Relaxed surfaces of CsHf2N3 (Cmc21)

Miller indices refer to the conventional cell with roughly a = 11.4 Å, b = 6.6 Å, c = 5.8 Å. A slab's termination, or an adsorbate's site, needn't be the most stable one. Unless it was free, the lattice is the bulk crystal's, which may come from another functional.

A (313) slab (14 Cs, 28 Hf and 42 N atoms), relaxed in r2SCAN with the first 30 atoms held:
84
Lattice="11.4269 0 0 5.3195 11.345 0 0 0 28.6978" pbc="T T F"
Hf 9.642 5.143 12.062
N 15.064 8.39 12.399
N 6.592 10.021 12.471
N 4.834 3.926 12.731
N 2.207 1.854 12.931
Cs 9.392 8.737 13.327
Hf 13.212 8.876 13.257
N 6.417 6.799 13.379
Hf 5.458 8.667 13.387
N 5.272 0.704 13.64
Hf 11.813 2.612 13.622
Cs 7.879 2.527 13.658
Hf 4.06 2.403 13.751
N 9.482 5.65 14.088
N 12.437 7.281 14.16
N 10.679 1.185 14.421
N 13.372 10.458 14.62
Hf 7.63 6.136 14.947
Cs 3.81 5.997 15.016
N 12.262 4.059 15.068
Hf 11.303 5.926 15.076
N 5.01 9.308 15.329
Cs 7.617 11.132 15.348
Hf 11.551 11.217 15.311
Hf 15.224 11.007 15.44
N 3.9 2.909 15.777
N 6.855 4.54 15.849
N 10.417 9.79 16.11
N 7.789 7.718 16.309
Hf 2.047 3.395 16.636
Hf 11 0.029 8.777
Hf 11.781 5.953 9.156
N 9.947 1.788 9.256
N 12.482 4.174 9.298
N 15.824 9.632 9.417
Cs 4.173 3.124 9.455
N 13.041 7.471 9.71
Cs 7.407 8.178 9.7
N 1.019 0.747 9.948
Hf 11.587 2.633 10.184
Hf 8.374 2.734 10.348
Hf 15.104 7.935 10.38
Hf 11.4 8.468 10.355
N 4.93 6.377 10.458
N 6.956 1.532 10.715
N 10.56 6.59 10.723
N 9.374 10.929 10.853
N 7.892 4.594 11.2
Hf 2.222 0.167 11.587
Hf 5.75 0.162 11.709
N 12.015 9.644 11.78
Cs 9.672 0.001 11.884
N 10.557 3.283 11.887
Hf 5.971 5.394 11.906
Cs 13.635 5.222 12.074
N 6.542 1.275 16.843
Cs 9.613 3.36 16.763
Hf 5.606 3.247 16.876
N 10.681 6.488 16.876
Hf 5.958 8.532 17.044
Cs 13.442 8.526 16.986
Hf 9.69 8.204 17.167
N 9.67 0.225 17.372
N 1.352 1.828 17.588
N 13.306 5.173 17.689
N 4.648 7.246 17.938
N 6.349 10.028 18.293
Hf 11.517 0.488 18.38
Hf 7.914 0.687 18.376
N 4.679 4.16 18.498
Hf 3.494 5.831 18.733
Hf 11.626 5.977 18.71
Cs 4.071 0.132 18.772
Cs 7.49 5.577 19.137
N 10.512 8.026 19.123
N 8.254 2.373 19.409
N 12.706 10.356 19.483
N 10.73 4.425 19.661
N 13.223 7.02 19.84
N 11.1 1.223 20.23
Hf 12.043 8.645 20.189
Hf 9.884 2.766 20.405
Cs 2.088 3.047 20.48
Cs 15.707 9.349 20.568
